Relaxed surfaces of Pd5GeSb (P63)

Miller indices refer to the conventional cell with roughly a = 7.4 Å, c = 14.0 Å. A slab's termination, or an adsorbate's site, needn't be the most stable one. Unless it was free, the lattice is the bulk crystal's, which may come from another functional.

A (10-12) slab (18 Ge, 90 Pd and 18 Sb atoms), relaxed in r2SCAN+rVV10 with the first 48 atoms held:
126
Lattice="7.4279 0 0 0 19.0025 0 0 0 28.3795" pbc="T T F"
Pd 1.908 4.252 11.624
Ge 3.714 1.298 11.771
Pd 5.536 7.749 11.935
Pd 5.606 17.306 11.874
Ge 0 11.044 11.996
Pd 0.985 13.432 11.973
Pd 2.799 11.275 12.294
Pd 1.345 1.606 12.477
Sb 6.075 14.788 12.482
Sb 4.865 5.208 12.568
Pd 6.443 3.17 12.8
Pd 0.899 8.84 12.781
Pd 2.815 18.24 12.891
Pd 2.767 6.723 13.05
Ge 3.714 9.108 13.129
Pd 5.52 12.35 13.149
Pd 0.875 16.196 13.081
Ge 0 18.61 13.129
Pd 0 6.012 13.194
Pd 3.714 15.638 13.309
Pd 5.168 0.533 13.643
Pd 5.974 9.698 14.009
Sb 2.563 13.37 14.023
Sb 1.353 3.79 14.109
Pd 0.923 11.195 14.405
Pd 5.956 16.665 14.602
Pd 5.057 7.114 14.657
Pd 0 14.062 14.772
Pd 3.714 4.685 14.887
Ge 0 7.896 14.927
Pd 0 1.607 14.969
Pd 3.714 11.108 14.969
Pd 2.791 1.052 15.102
Pd 2.369 8.625 15.175
Ge 3.714 17.642 15.153
Pd 0.915 17.958 15.358
Pd 6.553 4.504 15.462
Pd 4.66 13.977 15.493
Sb 4.923 2.44 15.577
Sb 6.219 11.783 15.748
Pd 2.371 15.611 15.748
Pd 1.472 6.059 15.803
Pd 5.622 18.899 16.358
Ge 0 15.945 16.505
Pd 1.892 12.951 16.608
Pd 1.822 3.394 16.669
Ge 3.714 6.689 16.731
Pd 4.699 9.077 16.707
Pd 1.824 2.785 7.326
Pd 1.893 12.288 7.314
Pd 4.296 17.513 7.493
Ge 3.579 15.214 7.616
Sb 2.375 0.257 7.692
Sb 1.208 9.773 7.654
Pd 6.18 15.399 7.734
Pd 5.216 5.884 8.067
Pd 4.588 13.042 8.08
Pd 6.553 3.52 8.295
Ge 3.801 3.921 8.322
Ge 7.305 13.324 8.304
Pd 4.649 1.513 8.416
Pd 2.411 7.613 8.433
Pd 6.394 10.975 8.404
Pd 1.669 16.78 8.353
Pd 0.003 0.95 8.541
Pd 3.633 10.414 8.539
Pd 1.555 4.908 8.927
Sb 5.017 8.258 9.205
Sb 6.261 17.71 9.165
Pd 2.16 14.072 9.349
Pd 2.253 1.975 9.878
Pd 1.3 11.456 9.922
Pd 0.039 8.955 10.009
Pd 4.6 15.312 10.03
Pd 3.679 18.42 10.08
Pd 7.385 15.493 10.233
Pd 3.762 6.021 10.315
Ge 3.71 12.285 10.254
Ge 0.03 2.914 10.45
Pd 6.149 12.916 10.446
Pd 6.603 5.306 10.455
Pd 4.601 3.326 10.617
Sb 1.234 6.807 10.831
Pd 2.894 8.884 10.826
Pd 0.889 18.34 10.768
Pd 6.052 0.953 10.997
Sb 2.427 16.196 10.998
Pd 5.242 10.387 11.052
Pd 7.394 9.631 16.732
Pd 6.468 6.886 17.054
Sb 2.389 10.399 17.224
Pd 5.119 16.233 17.228
Sb 1.131 0.819 17.304
Pd 4.52 4.458 17.504
Pd 6.735 13.728 17.537
Pd 2.823 17.871 17.495
Pd 6.571 2.47 17.696
Pd 3.738 1.611 17.812
Pd 4.381 12.038 17.755
Ge 3.559 14.415 17.763
Ge 0.07 4.795 17.893
Pd 1.963 7.896 17.955
Pd 1.419 15.422 18.423
Pd 2.261 5.215 18.924
Sb 6.126 8.927 19.042
Sb 5.217 18.355 18.95
Pd 4.527 6.837 19.136
Pd 1.625 11.964 19.223
Pd 1.391 2.524 19.398
Pd 3.691 9.754 19.569
Pd 0.238 18.977 19.613
Ge 3.707 3.34 19.659
Pd 7.417 6.701 19.67
Pd 5.018 14.036 19.735
Pd 3.744 16.356 19.692
Pd 5.996 4.39 19.795
Pd 6.213 11.499 19.761
Pd 6.691 16.265 19.829
Ge 0.036 13.745 19.912
Pd 0.946 9.495 20.039
Pd 2.943 0.191 20.066
Pd 5.46 1.696 20.065
Ge 3.773 12.082 20.404
Sb 2.405 7.376 20.608
Pd 2.317 14.186 20.72
Sb 1.563 17.046 20.877

A (10-11) slab (12 Ge, 60 Pd and 12 Sb atoms), relaxed in r2SCAN+rVV10 with the first 32 atoms held:
84
Lattice="7.4279 0 0 3.7139 15.3933 0 0 0 25.9352" pbc="T T F"
Pd 3.714 3.757 10.896
Pd 9.336 8.848 10.917
Ge 3.714 13.932 10.855
Pd 6.085 5.532 11.348
Pd 4.637 0.917 11.427
Sb 4.865 10.048 11.521
Pd 10.195 11.638 11.514
Pd 5.974 14.764 11.511
Pd 0.946 3.899 11.607
Pd 7.428 11.006 11.87
Pd 7.428 1.008 11.991
Ge 3.714 6.083 11.965
Pd 6.443 8.18 12.369
Sb 2.505 1.889 12.525
Pd 8.773 6.593 12.542
Pd 5.057 12.504 12.923
Ge 7.428 13.331 12.939
Pd 5.606 3.265 12.984
Pd 9.797 14.101 12.951
Sb 8.781 9.173 13.424
Pd 2.815 4.466 13.664
Ge 7.428 4.891 13.777
Pd 3.714 10.264 13.889
Pd 5.168 5.93 13.982
Sb 6.075 1.056 14.337
Pd 8.9 11.853 14.338
Pd 4.699 15.003 14.269
Pd 0.875 2.58 14.473
Pd 6.553 10.268 14.491
Pd 3.714 2.119 14.863
Pd 7.428 7.36 14.913
Ge 3.714 12.738 15.026
Pd 1.945 6.076 7.217
Sb 5.166 11.927 7.596
Ge 3.784 7.545 7.95
Pd 6.315 7.254 7.963
Pd 7.498 13.018 8.124
Pd 8.862 8.467 8.283
Sb 2.332 3.835 8.444
Pd 4.338 2.173 8.681
Pd 4.621 5.235 8.716
Pd 10.385 12.853 8.709
Pd 5.15 14.543 8.694
Pd 7.396 4.884 8.949
Pd 3.787 9.997 8.878
Ge 7.405 15.308 9.237
Sb 8.705 10.971 9.27
Pd 6.37 0.222 9.385
Pd 6.533 9.602 9.428
Pd 1.694 1.678 9.785
Pd 2.24 6.135 9.96
Sb 6.325 2.845 10.241
Ge 7.415 7.263 10.153
Pd 5.523 12.231 10.172
Pd 4.586 7.668 10.292
Pd 8.359 13.514 10.633
Pd 2.743 6.915 15.169
Sb 4.924 8.297 15.227
Pd 6.516 13.073 15.25
Pd 5.979 3.585 15.659
Pd 9.308 14.337 15.726
Ge 3.719 4.58 15.947
Pd 9.156 9.536 15.956
Pd 8.341 4.99 16.136
Sb 2.514 0.207 16.411
Pd 4.596 10.883 16.39
Ge 7.41 11.25 16.729
Pd 7.448 1.028 16.777
Pd 5.638 6.187 16.85
Pd 2.298 2.839 17.188
Pd 4.74 1.165 17.319
Pd 6.423 8.972 17.322
Pd 9.68 12.074 17.292
Pd 4.59 13.646 17.254
Sb 8.442 7.34 17.551
Pd 3.669 8.341 17.594
Ge 7.325 3.322 17.704
Pd 7.424 13.654 17.806
Pd 3.009 5.684 17.936
Pd 4.932 3.736 18.132
Sb 9.842 14.573 18.421
Pd 8.739 9.841 18.649
Ge 3.667 10.548 18.67
Pd 5.948 11.469 18.676

A (11-21) slab (18 Ge, 90 Pd and 18 Sb atoms), relaxed in r2SCAN+rVV10 with the first 45 atoms held:
126
Lattice="12.8655 0 0 6.4327 14.4695 0 0 0 25.2174" pbc="T T F"
Ge 6.433 9.97 10.73
Ge 15.01 10.284 10.813
Ge 10.721 10.606 10.898
Pd 11.308 0.753 11.145
Pd 4.834 7.997 11.111
Pd 1.598 0.735 11.214
Pd 7.99 7.979 11.18
Pd 8.613 5.067 11.296
Pd 6.184 3.627 11.384
Pd 6.433 12.597 11.427
Pd 11.032 3.599 11.488
Pd 2.082 3.488 11.904
Pd 17.217 10.73 11.878
Pd 4.288 0.099 11.951
Pd 8.577 0.263 11.994
Pd 12.907 7.736 12.094
Sb 10.755 6.222 12.177
Sb 6.316 6.185 12.316
Pd 8.266 10.62 12.294
Sb 15.093 6.171 12.372
Pd 13.114 10.592 12.399
Ge 12.865 2.258 12.524
Ge 4.288 2.573 12.608
Ge 8.577 2.894 12.693
Pd 10.465 8.976 12.785
Sb 17.071 13.291 12.803
Pd 15.34 8.942 12.91
Sb 12.982 13.276 12.859
Sb 8.543 13.239 12.998
Pd 12.865 4.885 13.222
Pd 10.685 11.799 13.189
Pd 6.507 1.609 13.282
Pd 6.358 8.828 13.339
Pd 10.391 1.495 13.711
Pd 8.577 6.857 13.746
Pd 12.824 0.043 13.821
Pd 2.4 1.462 13.836
Pd 4.288 7.021 13.789
Pd 6.907 4.341 14.032
Pd 5.959 11.572 14.043
Pd 15.52 11.589 13.983
Pd 10.211 4.325 14.092
Ge 12.865 9.017 14.319
Ge 8.577 9.331 14.403
Ge 17.154 9.652 14.488
Ge 12.832 10.862 7.435
Pd 5.162 1.715 7.701
Pd 10.99 9.025 7.718
Pd 7.94 1.688 7.753
Pd 14.533 8.992 7.757
Pd 12.544 4.613 7.928
Pd 12.887 13.505 7.854
Pd 4.424 4.364 8.143
Pd 14.981 5.96 8.157
Pd 2.186 1.306 8.433
Pd 8.67 4.569 8.446
Pd 10.763 11.645 8.392
Pd 10.69 1.071 8.497
Sb 12.706 7.197 8.508
Sb 4.315 7.255 8.459
Sb 8.742 7.219 8.565
Pd 6.53 8.629 8.67
Pd 14.732 11.598 8.802
Pd 6.683 11.516 8.885
Ge 6.538 3.329 8.952
Ge 10.729 3.469 9.025
Sb 6.54 14.207 9.135
Sb 10.629 14.232 9.074
Ge 2.15 3.752 9.175
Pd 16.916 9.915 9.167
Sb 15.008 14.165 9.309
Pd 8.896 9.921 9.383
Pd 6.459 5.88 9.542
Pd 12.942 2.549 9.736
Pd 17.123 12.711 9.714
Pd 12.774 9.728 9.772
Pd 3.984 2.374 10.178
Pd 15.015 7.837 10.232
Pd 10.734 7.873 10.188
Pd 6.411 0.937 10.276
Pd 8.797 2.438 10.273
Pd 13.241 5.387 10.449
Pd 9.069 12.578 10.381
Pd 12.316 12.533 10.488
Pd 3.88 5.318 10.63
Pd 11.301 7.027 14.662
Pd 14.399 7.009 14.742
Pd 11.316 14.218 14.732
Pd 2.241 4.187 14.817
Pd 14.453 14.231 14.77
Pd 4.62 2.698 15.025
Pd 12.607 2.724 14.955
Pd 12.867 11.659 15.02
Pd 8.493 2.574 15.428
Pd 10.83 9.788 15.478
Pd 17.111 13.632 15.527
Pd 6.476 6.73 15.586
Pd 8.621 13.807 15.636
Pd 14.739 9.694 15.83
Sb 12.722 5.221 16.014
Sb 4.329 5.353 15.963
Pd 6.423 9.414 16.005
Sb 8.619 5.248 16.129
Ge 6.474 1.383 16.213
Ge 10.68 1.656 16.176
Ge 2.148 1.877 16.225
Pd 8.506 11.043 16.21
Pd 4.016 7.99 16.4
Pd 8.833 8.017 16.426
Pd 17.156 10.951 16.577
Sb 10.685 12.368 16.628
Sb 6.411 12.51 16.595
Pd 12.834 0.666 16.74
Pd 6.387 3.86 16.782
Sb 14.958 12.295 16.753
Pd 12.855 7.903 16.861
Pd 4.191 0.82 17.163
Pd 8.809 0.509 17.262
Pd 14.981 5.941 17.294
Pd 10.705 6.233 17.342
Pd 12.821 13.616 17.266
Pd 13.606 3.346 17.525
Pd 3.52 3.465 17.526
Pd 12.513 10.559 17.553
Ge 10.755 8.732 17.767
Ge 14.995 8.338 17.884

A (10-14) slab (24 Ge, 120 Pd and 24 Sb atoms), relaxed in r2SCAN+rVV10 with the first 60 atoms held:
168
Lattice="7.4279 0 0 0 29.2858 0 0 0 26.634" pbc="T T F"
Ge 0 9.479 11.095
Pd 2.369 24.573 11.273
Pd 4.629 9.712 11.391
Pd 0.923 27.254 11.374
Pd 3.714 17.089 11.625
Sb 2.563 0.15 11.717
Pd 0.875 3.129 11.738
Pd 6.481 17.808 11.719
Pd 3.714 2.527 11.774
Ge 3.714 7.436 11.826
Pd 6.505 11.778 11.827
Sb 5.067 14.69 11.772
Pd 3.714 12.347 11.881
Pd 3.714 26.99 11.881
Pd 4.613 19.898 12.148
Ge 3.714 22.238 12.118
Pd 2.815 5.124 12.219
Pd 6.513 22.36 12.475
Pd 0 0.562 12.649
Ge 0 5.397 12.564
Pd 1.345 7.499 12.594
Pd 1.908 10.279 12.642
Ge 0 20.04 12.564
Sb 1.209 12.938 12.725
Pd 0 15.286 12.798
Sb 6.219 27.376 12.836
Pd 4.699 24.505 12.868
Pd 4.66 0.249 13.303
Pd 5.956 3.081 13.33
Pd 2.839 14.928 13.284
Pd 5.168 6.107 13.35
Pd 6.443 8.875 13.405
Pd 1.343 17.658 13.365
Pd 2.26 20.313 13.588
Pd 1.806 23.101 13.631
Sb 4.865 10.879 13.844
Sb 2.361 25.624 13.788
Ge 3.714 18.311 13.874
Pd 1.892 28.203 14.027
Pd 2.371 1.713 14.074
Pd 5.536 13.488 14.066
Pd 5.186 16.29 14.109
Ge 3.714 3.827 14.166
Pd 6.083 18.921 14.344
Pd 4.637 21.602 14.446
Pd 0.915 4.06 14.463
Pd 0 11.437 14.697
Sb 1.353 9.038 14.844
Pd 2.767 12.156 14.79
Sb 6.277 23.784 14.788
Pd 0 26.161 14.846
Pd 4.589 26.763 14.81
Ge 0 1.784 14.898
Pd 2.791 6.126 14.899
Pd 0 6.695 14.952
Pd 0 21.338 14.952
Pd 0.899 14.246 15.22
Ge 0 16.586 15.19
Pd 6.529 28.758 15.291
Pd 2.799 16.709 15.547
Pd 1.435 28.61 7.313
Pd 2.891 26.088 7.373
Sb 2.428 7.784 7.635
Sb 4.855 22.484 7.599
Pd 1.307 5.466 7.721
Pd 6.084 20.235 7.743
Ge 3.85 0.403 7.802
Pd 1.971 1.947 7.84
Pd 6.405 0.738 7.933
Pd 1.739 10.28 8.039
Pd 5.602 24.932 8.007
Pd 5.123 27.563 8.019
Pd 2.563 12.902 8.159
Ge 3.834 14.938 8.19
Sb 6.144 5.793 8.56
Pd 0.711 15.208 8.583
Sb 1.269 20.482 8.58
Pd 7.339 22.78 8.613
Pd 7.419 8.123 8.68
Ge 0.112 12.878 8.699
Pd 2.658 23.445 8.679
Pd 4.54 2.579 8.815
Pd 4.65 8.701 8.754
Pd 7.233 3.331 8.863
Pd 2.893 17.074 8.855
Pd 0.137 18.056 8.89
Pd 0.819 25.486 9.037
Ge 7.353 27.743 8.986
Pd 6.481 10.694 9.164
Ge 3.855 11.028 9.363
Pd 3.638 6.205 9.521
Pd 5.2 13.175 9.454
Pd 5.618 15.995 9.508
Pd 3.737 20.926 9.539
Ge 3.715 25.644 9.546
Pd 2.867 28.046 9.463
Sb 2.403 3.826 9.611
Sb 4.948 18.58 9.556
Pd 0.781 0.657 9.916
Pd 0.846 5.886 10.341
Pd 2.241 8.7 10.251
Pd 1.483 11.669 10.341
Pd 6.617 20.554 10.346
Pd 5.007 23.317 10.283
Pd 2.701 14.499 10.427
Pd 5.536 28.772 10.536
Pd 5.972 25.951 10.577
Sb 6.089 1.991 10.829
Sb 1.162 16.569 10.821
Ge 7.425 23.944 10.822
Pd 5.531 4.619 10.942
Pd 1.895 19.192 10.946
Pd 6.037 7.376 10.974
Pd 1.539 21.952 10.985
Ge 3.699 14.383 15.63
Ge 3.744 29.011 15.635
Pd 5.072 1.841 15.673
Pd 5.58 4.616 15.739
Pd 3.682 24.218 15.736
Sb 4.909 7.309 15.796
Pd 3.65 9.66 15.877
Pd 1.061 18.869 15.915
Sb 2.511 21.727 15.902
Pd 6.517 9.336 16.255
Pd 0.889 23.83 16.346
Pd 1.49 0.448 16.388
Pd 5.092 12.032 16.352
Pd 2.251 26.686 16.374
Pd 2.81 3.254 16.483
Pd 5.984 14.641 16.628
Pd 5.583 17.362 16.665
Sb 6.005 19.9 16.858
Sb 1.256 5.297 17.011
Ge 0.07 12.669 17.016
Pd 5.552 22.476 16.995
Pd 0.023 2.947 17.144
Pd 5.941 25.328 17.124
Pd 1.832 7.875 17.246
Pd 1.456 10.637 17.335
Ge 7.28 27.407 17.34
Pd 2.465 13.235 17.448
Pd 0.856 15.941 17.53
Pd 4.632 27.703 17.547
Pd 3.834 5.811 17.691
Pd 6.597 6.677 17.763
Pd 0.858 21.041 17.831
Pd 6.522 0.427 17.925
Pd 3.606 20.478 17.909
Pd 3.767 0.982 17.969
Pd 3.654 15.684 17.967
Sb 2.453 18.056 18.005
Sb 4.984 3.371 18.079
Ge 3.568 25.473 18.132
Pd 4.622 8.693 18.247
Ge 3.746 11.083 18.223
Pd 2.703 23.133 18.318
Pd 6.307 11.033 18.537
Pd 1.033 25.469 18.538
Ge 7.363 8.867 18.561
Pd 7.399 18.452 18.647
Pd 1.892 28.164 18.617
Ge 0.019 23.199 18.704
Pd 4.88 13.371 18.802
Sb 1.371 1.454 18.906
Sb 6.088 15.942 19.05
Pd 4.748 18.284 19.138
Pd 5.968 20.991 19.288
Pd 5.148 23.828 19.292

A (10-10) slab (12 Ge, 60 Pd and 12 Sb atoms), relaxed in r2SCAN+rVV10 with the first 28 atoms held:
84
Lattice="7.4279 0 0 0 13.9848 0 0 0 26.0214" pbc="T T F"
Pd 2.767 2.5 11.352
Pd 4.589 9.493 11.393
Pd 2.369 5.339 11.628
Pd 0 2.075 11.939
Ge 0 4.635 11.939
Sb 2.361 8.051 11.905
Pd 0 9.237 11.939
Ge 0 11.96 11.939
Pd 4.629 12.331 11.876
Sb 4.865 1.059 12.022
Pd 1.908 13.701 11.975
Pd 2.242 10.868 12.195
Pd 5.057 3.876 12.269
Pd 4.699 6.709 12.449
Pd 6.443 13.701 13.573
Pd 1.472 3.876 13.827
Pd 6.085 10.868 13.752
Pd 1.806 6.709 14.047
Sb 6.277 8.051 14
Sb 1.353 1.059 14.116
Pd 3.714 2.245 14.083
Ge 3.714 4.967 14.083
Pd 6.513 5.339 14.145
Pd 3.714 9.067 14.083
Ge 3.714 11.627 14.083
Pd 1.345 12.331 14.394
Pd 6.553 2.5 14.629
Pd 0.946 9.493 14.67
Sb 2.561 8.068 7.409
Pd 2.503 10.992 7.467
Pd 1.806 13.726 7.538
Sb 5.112 1.114 7.555
Pd 0.05 2.357 7.619
Pd 5.156 4.036 7.624
Ge 0.017 4.978 7.694
Pd 2.579 5.279 7.728
Pd 5.695 6.766 7.651
Ge 0.151 11.79 7.707
Pd 0.096 9.257 7.792
Pd 5.197 12.452 7.88
Pd 2.93 2.453 8.202
Pd 4.673 9.441 8.22
Pd 0.904 6.782 9.291
Pd 3.711 0.009 9.703
Sb 1.182 1.121 9.659
Pd 0.93 3.882 9.728
Pd 3.717 6.989 9.712
Pd 2.072 9.427 9.745
Ge 3.849 11.34 9.693
Pd 5.494 2.431 9.835
Ge 3.692 4.338 9.759
Pd 6.449 10.927 9.849
Pd 1.494 12.173 9.792
Sb 6.219 8.092 9.886
Pd 5.993 5.367 10.09
Pd 6.537 13.724 10.285
Pd 4.605 6.732 15.736
Pd 5.149 12.36 15.931
Sb 4.923 1.099 16.135
Pd 4.693 3.935 16.172
Pd 2.22 5.18 16.229
Pd 5.648 9.423 16.186
Pd 1.642 2.434 16.276
Ge 7.293 4.348 16.329
Pd 0.003 7.001 16.319
Pd 2.784 10.874 16.293
Ge 0.022 11.33 16.263
Pd 7.425 13.981 16.31
Sb 2.532 8.113 16.362
Pd 2.809 13.775 16.73
Pd 6.469 2.449 17.801
Pd 0.784 9.445 17.82
Pd 5.945 5.459 18.141
Pd 3.618 2.265 18.229
Ge 3.563 4.798 18.314
Ge 3.697 11.97 18.327
Pd 1.135 12.271 18.294
Pd 3.664 9.349 18.402
Pd 5.986 11.029 18.397
Pd 5.447 13.759 18.37
Pd 1.908 6.734 18.483
Sb 6.029 8.106 18.466
Sb 1.153 1.076 18.612
Pd 1.211 3.999 18.555

A (20-23) slab (24 Ge, 120 Pd and 24 Sb atoms), relaxed in r2SCAN+rVV10 with the first 77 atoms held:
168
Lattice="7.4279 0 0 3.7139 33.9812 0 0 0 26.9978" pbc="T T F"
Pd 0.946 1.391 11.187
Pd 6.085 3.045 11.213
Pd 5.536 9.892 11.179
Pd 5.168 21.802 11.229
Sb 8.781 25.092 11.236
Pd 5.057 28.459 11.316
Pd 1.908 6.386 11.358
Pd 3.714 17.896 11.441
Ge 7.428 29.272 11.474
Pd 9.797 30.028 11.618
Pd 5.52 14.618 11.74
Sb 6.219 33.235 11.746
Ge 3.714 3.481 11.916
Pd 8.327 11.09 11.865
Pd 3.714 26.087 11.882
Sb 4.865 7.464 12.16
Ge 3.714 11.405 12.172
Pd 5.606 0.53 12.435
Pd 2.767 9.031 12.427
Pd 7.428 23.05 12.392
Sb 2.563 15.749 12.464
Pd 6.553 25.987 12.477
Pd 1.345 3.885 12.572
Pd 5.956 19.093 12.578
Pd 2.791 22.519 12.601
Pd 8.9 27.575 12.598
Pd 6.443 5.478 12.674
Pd 7.428 8.348 12.668
Sb 4.923 23.959 12.878
Pd 5.974 12.111 12.961
Ge 3.714 20.137 12.987
Pd 8.351 13.649 13.145
Pd 7.428 16.539 13.109
Pd 8.343 20.478 13.147
Pd 4.699 30.689 13.072
Pd 2.815 1.597 13.311
Ge 3.714 28.328 13.428
Sb 9.788 32.103 13.387
Ge 7.428 1.996 13.496
Pd 3.714 13.642 13.716
Pd 6.513 28.598 13.691
Pd 4.66 16.555 13.834
Pd 9.25 25.056 13.826
Pd 4.589 33.581 13.784
Pd 5.168 2.985 13.876
Sb 1.353 6.275 13.884
Pd 2.371 18.209 13.86
Pd 5.057 9.642 13.963
Pd 5.622 21.55 14.006
Ge 7.428 10.454 14.122
Pd 7.428 33.06 14.088
Pd 2.369 11.211 14.266
Sb 6.219 14.418 14.393
Pd 9.234 29.782 14.388
Pd 3.714 7.27 14.529
Pd 4.613 26.254 14.512
Ge 7.428 18.645 14.563
Sb 8.579 22.628 14.807
Ge 7.428 26.569 14.82
Pd 7.428 4.233 15.039
Pd 6.553 7.17 15.124
Pd 1.892 15.694 15.082
Pd 6.481 24.195 15.074
Sb 6.277 30.913 15.111
Pd 5.956 0.276 15.225
Pd 2.791 3.702 15.249
Pd 1.472 8.758 15.245
Pd 5.059 19.048 15.219
Pd 2.729 20.642 15.321
Pd 3.714 23.512 15.316
Sb 4.923 5.142 15.525
Ge 3.714 1.32 15.634
Pd 9.688 27.275 15.609
Pd 4.699 11.872 15.72
Pd 0.915 1.661 15.794
Pd 4.637 28.813 15.792
Pd 3.714 31.703 15.757
Pd 1.99 4.26 7.25
Pd 4.321 0.149 8.089
Sb 2.309 1.838 8.122
Pd 6.282 5.338 8.175
Ge 3.776 5.627 8.223
Ge 7.366 31.836 8.443
Pd 4.607 3.195 8.598
Sb 5.127 10.04 8.604
Pd 5.637 28.86 8.639
Pd 9.993 32.085 8.565
Pd 7.387 2.849 8.736
Pd 1.426 6.456 8.695
Pd 5.433 33.417 9.011
Pd 8.344 29.767 9.231
Pd 7.487 10.97 9.302
Sb 4.962 26.436 9.414
Ge 3.631 30.099 9.466
Pd 3.783 7.889 9.553
Sb 6.32 0.619 9.67
Pd 2.936 10.742 9.882
Pd 5.505 19.48 9.933
Pd 10.163 27.8 9.897
Pd 2.234 3.883 9.961
Pd 6.529 7.393 10.026
Sb 1.273 8.766 10.098
Pd 5.156 12.404 10.139
Pd 8.821 22.68 10.147
Pd 7.446 27.162 10.074
Ge 7.406 4.964 10.328
Pd 6.167 24.349 10.32
Pd 5.922 30.951 10.353
Pd 3.706 1.37 10.529
Pd 4.583 5.339 10.545
Ge 7.436 13.071 10.735
Pd 8.116 15.39 10.667
Sb 6.071 17.029 10.7
Pd 8.369 32.359 10.747
Pd 2.765 20.386 10.774
Ge 7.462 20.759 10.794
Pd 2.685 13.351 11.032
Pd 3.72 32.512 11.064
Pd 8.344 18.391 11.192
Pd 7.394 12.437 15.672
Pd 6.725 16.598 15.894
Sb 2.399 13.263 16.028
Ge 3.569 17.304 16.048
Ge 3.728 9.511 16.056
Pd 4.383 14.959 16.343
Pd 7.428 28.798 16.312
Pd 1.729 6.181 16.439
Pd 6.492 9.75 16.372
Pd 8.427 31.704 16.362
Pd 8.843 18.365 16.545
Pd 6.016 33.349 16.497
Sb 5.134 21.43 16.639
Pd 8.799 24.699 16.623
Pd 5.619 2.73 16.732
Ge 3.688 25.576 16.766
Pd 6.06 26.472 16.829
Pd 4.583 7.441 17.108
Pd 1.968 10.92 17.092
Sb 9.87 29.591 17.068
Pd 7.565 22.202 17.187
Ge 11.066 33.76 17.165
Ge 7.408 7.718 17.516
Pd 5.311 23.907 17.55
Sb 0.993 3.723 17.612
Pd 2.844 22.371 17.648
Pd 4.931 0.098 17.671
Pd 6.41 5.386 17.713
Pd 3.726 19.499 17.684
Pd 6.635 19.462 17.667
Pd 2.977 2.027 17.782
Pd 9.066 15.044 17.809
Pd 3.662 4.705 17.852
Sb 6.144 12.027 18.058
Pd 5.041 17.209 18.053
Pd 2.237 8.415 18.239
Ge 7.481 16.918 18.236
Pd 4.539 9.982 18.447
Pd 6.234 14.673 18.37
Pd 3.704 12.92 18.454
Sb 8.898 20.356 18.642
Ge 3.804 15.334 18.95
Pd 7.411 9.877 18.995
Pd 8.378 12.724 18.995
Pd 2.347 17.443 18.965
Pd 1.314 5.965 19.146
Ge 3.665 6.671 19.299
Pd 5.923 7.607 19.465
Sb 2.4 10.687 19.786
